Relaxed structures: Pmc21 InGaN2(100) [wurtzite (11-20)] on Pmc21 AlGaN2(010) [wurtzite (10-10)]

2 cells of InGaN2(100) on 4 of AlGaN2(010), with [010] along [10-1]; the film is strained by +3.7% and −3.3% in the plane and −0.1% along its normal. The learned potential PET-MAD placed the film on the substrate, for up to three pairs of terminations. DFT then relaxed up to 6 Å on each side of the interface, with the rest of the substrate held and the rest of the film rigid, and the same atoms of each slab alone.

The interface (32 Al, 60 Ga, 28 In and 120 N atoms), relaxed in r2SCAN+rVV10:
240
Lattice="3.1415 5.0877 0 -9.4244 5.0877 0 0 0 57.6" pbc="T T F"
N -3.141 1.965 6.989
N 0 1.965 6.989
N -6.283 7.053 6.989
N -3.141 7.053 6.989
Ga 0 0.17 7.203
Ga -6.283 5.258 7.203
Ga -3.142 5.258 7.203
Ga 0 5.258 7.203
Al -1.57 2.531 7.751
Al -7.852 7.619 7.751
Al -4.711 7.619 7.751
Al -1.57 7.619 7.751
N -7.853 4.422 7.858
N -4.712 4.422 7.858
N -1.57 4.422 7.858
N 1.571 4.422 7.858
N -1.571 1.895 9.593
N -7.854 6.983 9.593
N -4.713 6.983 9.593
N -1.571 6.983 9.593
Al -7.854 5.1 9.677
Al -4.712 5.1 9.677
Al -1.571 5.1 9.677
Al 1.571 5.1 9.677
Ga -3.142 2.53 10.521
Ga 0 2.53 10.521
N -6.283 4.499 10.502
N -3.142 4.499 10.502
N 0 4.499 10.502
Ga -6.283 7.618 10.521
Ga -3.142 7.618 10.521
N -6.283 9.587 10.502
Ga 0 0.002 12.36
N -3.142 1.963 12.39
N 0 1.963 12.39
Ga -6.283 5.09 12.36
Ga -3.142 5.09 12.36
Ga 0 5.09 12.36
N -6.283 7.051 12.39
N -3.142 7.051 12.39
Al -4.712 2.544 13.262
Al -1.571 2.544 13.262
Al 1.571 2.544 13.262
N -7.854 4.433 13.299
N -4.712 4.433 13.299
N -1.571 4.433 13.299
N 1.571 4.433 13.299
Al -4.712 7.632 13.262
N -1.571 1.889 15.027
N -7.854 6.977 15.027
N -4.712 6.976 15.027
N -1.571 6.976 15.027
Al -7.854 5.088 15.064
Al -4.712 5.088 15.064
Al -1.571 5.088 15.064
Al 1.571 5.088 15.064
N -6.283 4.507 15.936
N -3.142 4.507 15.936
N 0 4.507 15.936
N -6.283 9.595 15.936
Ga -3.142 2.546 15.965
Ga 0 2.546 15.965
Ga -6.283 7.634 15.965
Ga -3.141 7.634 15.965
Ga 0 0.002 17.796
N -3.142 1.963 17.825
N 0 1.963 17.825
Ga -6.283 5.09 17.796
Ga -3.142 5.09 17.796
Ga 0 5.09 17.796
N -6.283 7.051 17.825
N -3.142 7.051 17.825
Al -4.712 2.544 18.697
Al -1.571 2.544 18.697
Al 1.571 2.544 18.697
N -7.854 4.433 18.734
N -4.712 4.433 18.734
N -1.571 4.433 18.734
N 1.571 4.433 18.734
Al -4.712 7.632 18.697
N -1.571 1.889 20.462
Al -7.854 5.088 20.499
Al -4.712 5.088 20.499
Al -1.571 5.088 20.499
Al 1.571 5.088 20.499
N -7.854 6.977 20.462
N -4.712 6.976 20.462
N -1.571 6.976 20.462
Ga -3.142 2.546 21.4
Ga 0 2.546 21.4
N -6.283 4.507 21.371
N -3.142 4.507 21.371
N 0 4.507 21.371
Ga -6.283 7.634 21.4
Ga -3.141 7.634 21.4
N -6.283 9.595 21.371
Ga -6.276 5.087 23.213
Ga -3.13 5.089 23.229
Ga -6.284 10.166 23.231
N -3.168 1.951 23.256
N -0.004 1.963 23.258
Ga -0.004 5.073 23.251
N -6.255 7.045 23.26
N -3.14 7.043 23.267
Al -1.598 2.545 24.066
N -7.843 4.433 24.11
N -4.704 4.435 24.122
Al -7.824 7.633 24.083
Al -1.593 7.636 24.137
N -1.578 4.436 24.209
N 1.574 4.427 24.17
Al -4.695 7.646 24.161
N -7.855 6.917 25.84
N -1.65 1.812 25.857
Al -7.822 5.03 25.901
Al -4.715 5.143 25.872
Al 1.591 4.999 26.009
Al -1.599 5.093 26.049
N -4.642 7.033 25.97
N -1.584 6.988 25.98
Ga -0.033 2.513 26.447
Ga -3.142 2.723 26.604
N -0.007 4.332 26.747
N -6.239 4.67 26.731
N -6.221 9.478 26.699
N -3.218 4.549 26.787
Ga -6.323 7.51 26.875
Ga -3.104 7.902 26.94
In -4.456 5.956 28.767
N -6.258 7.294 28.834
N -3.025 7.622 28.878
In -5.944 9.517 28.86
In 0.162 4.014 28.989
N 1.67 5.479 29.08
In -1.11 6.769 29.213
N -1.719 4.828 29.283
N -7.734 4.864 30.444
Ga -7.35 6.772 30.432
N 0.3 2.495 30.498
Ga -6.175 3.753 30.479
N -4.569 4.871 30.556
Ga -1.317 1.365 30.66
N -2.977 2.355 30.718
Ga -2.714 4.233 30.733
In 0.245 3.796 32.22
In -4.593 6.295 32.188
N -6.503 7.299 32.192
N -3.04 7.845 32.209
In -5.76 9.361 32.187
N 1.792 5.333 32.291
In -1.142 6.806 32.307
N -1.733 4.746 32.357
Ga -1.371 1.313 33.904
N -3.031 2.299 33.904
N 0.214 2.469 33.904
Ga -6.083 3.857 33.904
Ga -2.726 4.207 33.904
N -7.744 4.843 33.904
N -4.498 5.013 33.904
Ga -7.438 6.751 33.904
In 0.174 3.794 35.572
N -1.784 4.75 35.572
N 1.729 5.331 35.572
In -4.538 6.338 35.572
In -1.103 6.816 35.572
N -6.496 7.294 35.572
N -2.983 7.875 35.572
In -5.815 9.36 35.572
Ga -1.371 1.313 37.24
N -3.031 2.299 37.24
N 0.214 2.469 37.24
Ga -6.083 3.857 37.24
Ga -2.726 4.207 37.24
N -7.744 4.843 37.24
N -4.498 5.013 37.24
Ga -7.438 6.751 37.24
In 0.174 3.794 38.909
N -1.784 4.75 38.909
N 1.729 5.331 38.908
In -4.538 6.338 38.909
In -1.103 6.816 38.909
N -6.496 7.294 38.909
N -2.983 7.875 38.908
In -5.815 9.36 38.909
Ga -1.371 1.313 40.577
N -3.031 2.299 40.577
N 0.214 2.469 40.577
Ga -6.083 3.857 40.577
Ga -2.726 4.207 40.577
N -7.744 4.843 40.577
N -4.498 5.013 40.577
Ga -7.438 6.751 40.577
In 0.174 3.794 42.246
N -1.784 4.75 42.246
N 1.729 5.331 42.245
In -4.538 6.338 42.246
In -1.103 6.816 42.245
N -6.496 7.294 42.246
N -2.983 7.875 42.245
In -5.815 9.36 42.245
Ga -1.371 1.313 43.913
N -3.031 2.299 43.913
N 0.214 2.469 43.914
Ga -6.083 3.857 43.913
Ga -2.726 4.207 43.914
N -7.744 4.843 43.913
N -4.498 5.013 43.914
Ga -7.438 6.751 43.914
In 0.174 3.794 45.582
N -1.784 4.75 45.582
N 1.729 5.331 45.581
In -4.538 6.338 45.582
In -1.103 6.816 45.582
N -6.496 7.294 45.582
N -2.983 7.875 45.581
In -5.815 9.36 45.582
Ga -1.367 1.328 47.208
Ga -6.079 3.872 47.208
Ga -2.746 4.199 47.212
Ga -7.459 6.743 47.212
N -3.049 2.285 47.267
N 0.209 2.494 47.265
N -7.761 4.829 47.267
N -4.503 5.038 47.265
N -1.779 4.729 48.889
N 1.764 5.316 48.868
N -6.491 7.273 48.889
N -2.948 7.86 48.868
In 0.204 3.826 48.982
In -4.509 6.37 48.982
In -1.095 6.765 48.998
In -5.807 9.309 48.998
Ga -1.315 1.537 50.279
Ga -2.933 4.047 50.288
Ga -6.027 4.081 50.279
Ga -7.645 6.59 50.288
N -2.975 2.232 50.626
N 0.25 2.47 50.603
N -7.687 4.776 50.626
N -4.462 5.014 50.603

The strained slab of Pmc21 InGaN2(100) [wurtzite (11-20)] alone (28 Ga, 28 In and 56 N atoms), relaxed in r2SCAN+rVV10:
112
Lattice="3.1415 5.0877 0 -9.4244 5.0877 0 0 0 35.84" pbc="T T F"
N -1.723 4.738 7.116
N 1.726 5.326 7.082
N -6.435 7.282 7.116
N -2.987 7.87 7.082
In 0.183 3.905 7.162
In -4.529 6.449 7.162
In -1.234 6.772 7.17
In -5.946 9.316 7.17
Ga -1.369 1.291 8.697
N -3.015 2.302 8.684
N 0.226 2.433 8.686
Ga -6.081 3.835 8.697
Ga -2.694 4.204 8.701
N -7.727 4.845 8.684
N -4.486 4.977 8.686
Ga -7.406 6.748 8.701
In 0.189 3.779 10.379
N -1.771 4.737 10.405
N 1.741 5.323 10.396
In -4.523 6.323 10.379
In -1.088 6.804 10.383
N -6.483 7.281 10.405
N -2.971 7.867 10.396
In -5.8 9.348 10.383
Ga -1.366 1.304 12.046
N -3.026 2.29 12.046
N 0.22 2.46 12.046
Ga -6.078 3.848 12.046
Ga -2.72 4.198 12.046
N -7.738 4.833 12.046
N -4.493 5.004 12.046
Ga -7.433 6.742 12.046
In 0.18 3.785 13.715
N -1.778 4.741 13.715
N 1.734 5.322 13.714
In -4.532 6.329 13.715
In -1.097 6.807 13.715
N -6.49 7.285 13.715
N -2.978 7.866 13.714
In -5.81 9.351 13.715
Ga -1.366 1.304 15.383
N -3.026 2.29 15.383
N 0.22 2.46 15.383
Ga -6.078 3.848 15.383
Ga -2.72 4.198 15.383
N -7.738 4.833 15.383
N -4.493 5.004 15.383
Ga -7.433 6.742 15.383
In 0.18 3.785 17.052
N -1.778 4.741 17.052
N 1.734 5.322 17.051
In -4.532 6.329 17.052
In -1.097 6.807 17.051
N -6.49 7.285 17.052
N -2.978 7.866 17.051
In -5.81 9.351 17.051
Ga -1.366 1.304 18.719
N -3.026 2.29 18.72
N 0.22 2.46 18.72
Ga -6.078 3.848 18.719
Ga -2.72 4.198 18.72
N -7.738 4.833 18.72
N -4.493 5.004 18.72
Ga -7.433 6.742 18.72
In 0.18 3.785 20.388
N -1.778 4.741 20.388
N 1.734 5.322 20.387
In -4.532 6.329 20.388
In -1.097 6.807 20.388
N -6.49 7.285 20.388
N -2.978 7.866 20.387
In -5.81 9.351 20.388
Ga -1.366 1.304 22.056
N -3.026 2.29 22.056
N 0.22 2.46 22.056
Ga -6.078 3.848 22.056
Ga -2.72 4.198 22.056
N -7.738 4.833 22.056
N -4.493 5.004 22.056
Ga -7.433 6.742 22.056
In 0.18 3.785 23.725
N -1.778 4.741 23.725
N 1.734 5.322 23.724
In -4.532 6.329 23.725
In -1.097 6.807 23.725
N -6.49 7.285 23.725
N -2.978 7.866 23.724
In -5.81 9.351 23.725
Ga -1.361 1.319 25.351
N -3.043 2.276 25.41
N 0.215 2.485 25.408
Ga -6.074 3.863 25.351
Ga -2.741 4.19 25.355
N -7.755 4.82 25.41
N -4.497 5.029 25.408
Ga -7.453 6.734 25.355
N -1.773 4.72 27.032
N 1.77 5.307 27.011
N -6.485 7.264 27.032
N -2.942 7.851 27.011
In 0.209 3.817 27.125
In -4.503 6.361 27.125
In -1.089 6.756 27.14
In -5.801 9.3 27.14
Ga -1.309 1.528 28.422
Ga -2.928 4.038 28.431
Ga -6.021 4.072 28.422
Ga -7.64 6.581 28.431
N 0.256 2.461 28.746
N -4.456 5.005 28.746
N -2.969 2.223 28.768
N -7.681 4.767 28.768

The interface (32 Al, 60 Ga, 28 In and 120 N atoms), relaxed in r2SCAN+rVV10:
240
Lattice="3.1415 5.0877 0 -9.4244 5.0877 0 0 0 57.6" pbc="T T F"
N -3.141 1.965 7.097
N 0 1.965 7.097
N -6.283 7.053 7.097
N -3.141 7.053 7.097
Ga 0 0.17 7.311
Ga -6.283 5.258 7.311
Ga -3.142 5.258 7.311
Ga 0 5.258 7.311
Al -1.57 2.531 7.86
Al -7.852 7.619 7.86
Al -4.711 7.619 7.86
Al -1.57 7.619 7.86
N -7.853 4.422 7.966
N -4.712 4.422 7.966
N -1.57 4.422 7.966
N 1.571 4.422 7.966
N -1.571 1.895 9.701
N -7.854 6.983 9.701
N -4.713 6.983 9.701
N -1.571 6.983 9.701
Al -7.854 5.1 9.785
Al -4.712 5.1 9.785
Al -1.571 5.1 9.785
Al 1.571 5.1 9.785
Ga -3.142 2.53 10.629
Ga 0 2.53 10.629
N -6.283 4.499 10.611
N -3.142 4.499 10.611
N 0 4.499 10.611
Ga -6.283 7.618 10.629
Ga -3.142 7.618 10.629
N -6.283 9.587 10.611
Ga 0 0.002 12.469
N -3.142 1.963 12.498
N 0 1.963 12.498
Ga -6.283 5.09 12.469
Ga -3.142 5.09 12.469
Ga 0 5.09 12.469
N -6.283 7.051 12.498
N -3.142 7.051 12.498
Al -4.712 2.544 13.37
Al -1.571 2.544 13.37
Al 1.571 2.544 13.37
N -7.854 4.433 13.407
N -4.712 4.433 13.407
N -1.571 4.433 13.407
N 1.571 4.433 13.407
Al -4.712 7.632 13.37
N -1.571 1.889 15.135
N -7.854 6.977 15.135
N -4.712 6.976 15.135
N -1.571 6.976 15.135
Al -7.854 5.088 15.172
Al -4.712 5.088 15.172
Al -1.571 5.088 15.172
Al 1.571 5.088 15.172
N -6.283 4.507 16.044
N -3.142 4.507 16.044
N 0 4.507 16.044
N -6.283 9.595 16.044
Ga -3.142 2.546 16.073
Ga 0 2.546 16.073
Ga -6.283 7.634 16.073
Ga -3.141 7.634 16.073
Ga 0 0.002 17.904
N -3.142 1.963 17.933
N 0 1.963 17.933
Ga -6.283 5.09 17.904
Ga -3.142 5.09 17.904
Ga 0 5.09 17.904
N -6.283 7.051 17.933
N -3.142 7.051 17.933
Al -4.712 2.544 18.805
Al -1.571 2.544 18.805
Al 1.571 2.544 18.805
N -7.854 4.433 18.842
N -4.712 4.433 18.842
N -1.571 4.433 18.842
N 1.571 4.433 18.842
Al -4.712 7.632 18.805
N -1.571 1.889 20.57
Al -7.854 5.088 20.607
Al -4.712 5.088 20.607
Al -1.571 5.088 20.607
Al 1.571 5.088 20.607
N -7.854 6.977 20.57
N -4.712 6.976 20.57
N -1.571 6.976 20.57
Ga -3.142 2.546 21.508
Ga 0 2.546 21.508
N -6.283 4.507 21.479
N -3.142 4.507 21.479
N 0 4.507 21.479
Ga -6.283 7.634 21.508
Ga -3.141 7.634 21.508
N -6.283 9.595 21.479
Ga -6.289 5.082 23.334
Ga -3.126 5.084 23.33
N -3.143 1.954 23.366
N -0.025 1.958 23.363
Ga 0.016 5.08 23.359
Ga 3.13 5.081 23.362
N -6.286 7.049 23.358
N -3.121 7.046 23.362
Al -1.598 2.549 24.237
Al -4.697 2.557 24.242
Al 1.55 2.558 24.162
N -4.712 4.439 24.221
Al -4.692 7.641 24.173
N -7.851 4.426 24.279
N -1.564 4.441 24.256
N 1.584 4.438 24.337
N -7.914 6.884 25.921
N -4.696 6.973 25.948
Al -4.655 5.089 25.993
N -1.516 7.033 26.048
N -1.627 1.855 26.057
Al -7.842 5.014 26.102
Al -1.56 5.13 26.06
Al 1.529 5.059 26.243
Ga -0.02 2.626 26.648
Ga -6.326 7.579 26.59
N -6.2 4.521 26.837
N -3.122 4.666 26.826
Ga -3.132 2.807 26.932
N -0.067 4.406 26.852
Ga -3.149 7.648 26.872
N -6.261 9.387 26.924
Ga -6.251 4.653 28.812
N -3.209 7.722 28.83
N -3.168 2.716 28.918
N 1.553 5.352 28.946
N -7.812 5.689 28.882
Ga -6.195 9.665 28.917
Ga -1.613 6.901 29.293
Ga -1.49 1.999 29.377
In -3.243 4.269 30.416
In 0.297 4.713 30.475
N -5.182 5.168 30.452
In -7.826 6.876 30.547
In -4.516 7.237 30.457
N -6.285 8.408 30.511
N -0.381 2.721 30.7
N -1.634 5.669 30.681
N -3.279 7.832 32.148
N -3.184 2.954 32.157
Ga -6.104 4.659 32.175
N 1.459 5.319 32.214
N -7.844 5.503 32.209
Ga -6.284 9.444 32.196
Ga -1.412 2.136 32.286
Ga -1.609 6.872 32.263
N -0.431 2.675 33.866
In -3.186 4.262 33.866
In 0.25 4.74 33.866
N -5.143 5.219 33.866
N -1.631 5.8 33.866
In -7.898 6.806 33.866
In -4.463 7.284 33.866
N -6.343 8.343 33.866
Ga -1.374 2.131 35.534
N -3.146 2.938 35.534
Ga -6.086 4.675 35.534
N 1.462 5.311 35.534
N -7.858 5.481 35.534
Ga -1.589 6.87 35.534
N -3.25 7.855 35.534
Ga -6.301 9.413 35.534
N -0.431 2.675 37.203
In -3.186 4.262 37.203
In 0.25 4.74 37.203
N -5.143 5.219 37.203
N -1.631 5.8 37.202
In -7.898 6.806 37.203
In -4.463 7.284 37.203
N -6.343 8.343 37.202
Ga -1.374 2.131 38.871
N -3.146 2.938 38.871
Ga -6.086 4.675 38.871
N 1.462 5.311 38.871
N -7.858 5.481 38.871
Ga -1.589 6.87 38.871
N -3.25 7.855 38.871
Ga -6.301 9.413 38.871
N -0.431 2.675 40.539
In -3.186 4.262 40.539
In 0.25 4.74 40.539
N -5.143 5.219 40.539
N -1.631 5.8 40.539
In -7.898 6.806 40.539
In -4.463 7.284 40.539
N -6.343 8.343 40.539
Ga -1.374 2.131 42.208
N -3.146 2.938 42.208
Ga -6.086 4.675 42.208
N 1.462 5.311 42.207
N -7.858 5.481 42.208
Ga -1.589 6.87 42.207
N -3.25 7.855 42.207
Ga -6.301 9.413 42.207
N -0.431 2.675 43.876
In -3.186 4.262 43.876
In 0.25 4.74 43.876
N -5.143 5.219 43.876
N -1.631 5.8 43.875
In -7.898 6.806 43.876
In -4.463 7.284 43.876
N -6.343 8.343 43.875
Ga -1.374 2.131 45.544
N -3.146 2.938 45.544
Ga -6.086 4.675 45.544
N 1.462 5.311 45.544
N -7.858 5.481 45.544
Ga -1.589 6.87 45.544
N -3.25 7.855 45.544
Ga -6.301 9.413 45.544
N -0.425 2.672 47.195
In -3.179 4.259 47.204
In 0.253 4.738 47.198
N -5.138 5.216 47.195
N -1.628 5.803 47.202
In -7.891 6.803 47.204
In -4.459 7.282 47.198
N -6.34 8.347 47.202
Ga -1.348 2.134 48.891
N -3.137 2.911 48.902
Ga -6.06 4.678 48.891
N 1.469 5.317 48.903
N -7.849 5.455 48.902
Ga -1.593 6.857 48.897
N -3.243 7.861 48.903
Ga -6.305 9.401 48.897
In -3.182 4.399 50.407
In 0.093 4.686 50.393
In -7.895 6.943 50.407
In -4.62 7.23 50.393
N -0.382 2.65 50.49
N -5.094 5.194 50.49
N -1.634 5.808 50.518
N -6.347 8.352 50.518

The strained slab of Pmc21 InGaN2(100) [wurtzite (11-20)] alone (28 Ga, 28 In and 56 N atoms), relaxed in r2SCAN+rVV10:
112
Lattice="3.1415 5.0877 0 -9.4244 5.0877 0 0 0 35.84" pbc="T T F"
N -3.117 2.948 7.1
N 1.511 5.254 7.071
N -7.829 5.491 7.1
N -3.201 7.797 7.071
Ga -1.591 1.98 7.412
Ga -6.303 4.523 7.412
Ga -1.542 7.104 7.42
Ga -6.255 9.648 7.419
In -3.159 4.299 8.721
In 0.255 4.694 8.699
In -7.871 6.843 8.721
In -4.457 7.237 8.699
N -0.426 2.655 8.815
N -5.138 5.199 8.815
N -1.595 5.784 8.831
N -6.307 8.328 8.831
N -3.153 2.962 10.438
N 1.444 5.301 10.432
N -7.865 5.506 10.438
N -3.268 7.845 10.432
Ga -1.396 2.125 10.484
Ga -6.108 4.668 10.484
Ga -1.588 6.887 10.485
Ga -6.3 9.43 10.485
N -0.431 2.677 12.117
In -3.186 4.264 12.117
In 0.249 4.742 12.117
N -5.144 5.221 12.117
N -1.631 5.802 12.116
In -7.898 6.808 12.117
In -4.463 7.286 12.117
N -6.343 8.346 12.116
Ga -1.374 2.134 13.785
N -3.146 2.94 13.785
Ga -6.086 4.678 13.785
N 1.462 5.313 13.785
N -7.858 5.484 13.785
Ga -1.59 6.872 13.785
N -3.25 7.857 13.785
Ga -6.302 9.416 13.785
N -0.431 2.677 15.453
In -3.186 4.264 15.453
In 0.249 4.742 15.453
N -5.144 5.221 15.453
N -1.631 5.802 15.453
In -7.898 6.808 15.453
In -4.463 7.286 15.453
N -6.343 8.346 15.453
Ga -1.374 2.134 17.122
N -3.146 2.94 17.121
Ga -6.086 4.678 17.122
N 1.462 5.313 17.121
N -7.858 5.484 17.121
Ga -1.59 6.872 17.121
N -3.25 7.857 17.121
Ga -6.302 9.416 17.121
N -0.431 2.677 18.79
In -3.186 4.264 18.79
In 0.249 4.742 18.79
N -5.144 5.221 18.79
N -1.631 5.802 18.789
In -7.898 6.808 18.79
In -4.463 7.286 18.79
N -6.343 8.346 18.789
Ga -1.374 2.134 20.458
N -3.146 2.94 20.458
Ga -6.086 4.678 20.458
N 1.462 5.313 20.458
N -7.858 5.484 20.458
Ga -1.59 6.872 20.458
N -3.25 7.857 20.458
Ga -6.302 9.416 20.458
N -0.431 2.677 22.127
In -3.186 4.264 22.127
In 0.249 4.742 22.126
N -5.144 5.221 22.127
N -1.631 5.802 22.126
In -7.898 6.808 22.127
In -4.463 7.286 22.126
N -6.343 8.346 22.126
Ga -1.374 2.134 23.795
N -3.146 2.94 23.795
Ga -6.086 4.678 23.795
N 1.462 5.313 23.794
N -7.858 5.484 23.795
Ga -1.59 6.872 23.794
N -3.25 7.857 23.794
Ga -6.302 9.416 23.794
N -0.426 2.674 25.446
In 0.253 4.74 25.449
N -5.138 5.218 25.446
In -4.46 7.284 25.449
In -3.18 4.261 25.455
N -1.629 5.806 25.453
In -7.892 6.805 25.455
N -6.341 8.35 25.453
Ga -1.348 2.136 27.142
Ga -6.061 4.68 27.142
Ga -1.593 6.859 27.147
Ga -6.306 9.403 27.147
N -3.137 2.913 27.153
N 1.469 5.32 27.154
N -7.849 5.457 27.153
N -3.243 7.864 27.154
In 0.092 4.689 28.644
In -4.62 7.232 28.644
N -0.382 2.652 28.74
In -3.183 4.402 28.658
N -5.095 5.196 28.74
In -7.895 6.946 28.658
N -1.635 5.81 28.768
N -6.347 8.354 28.768
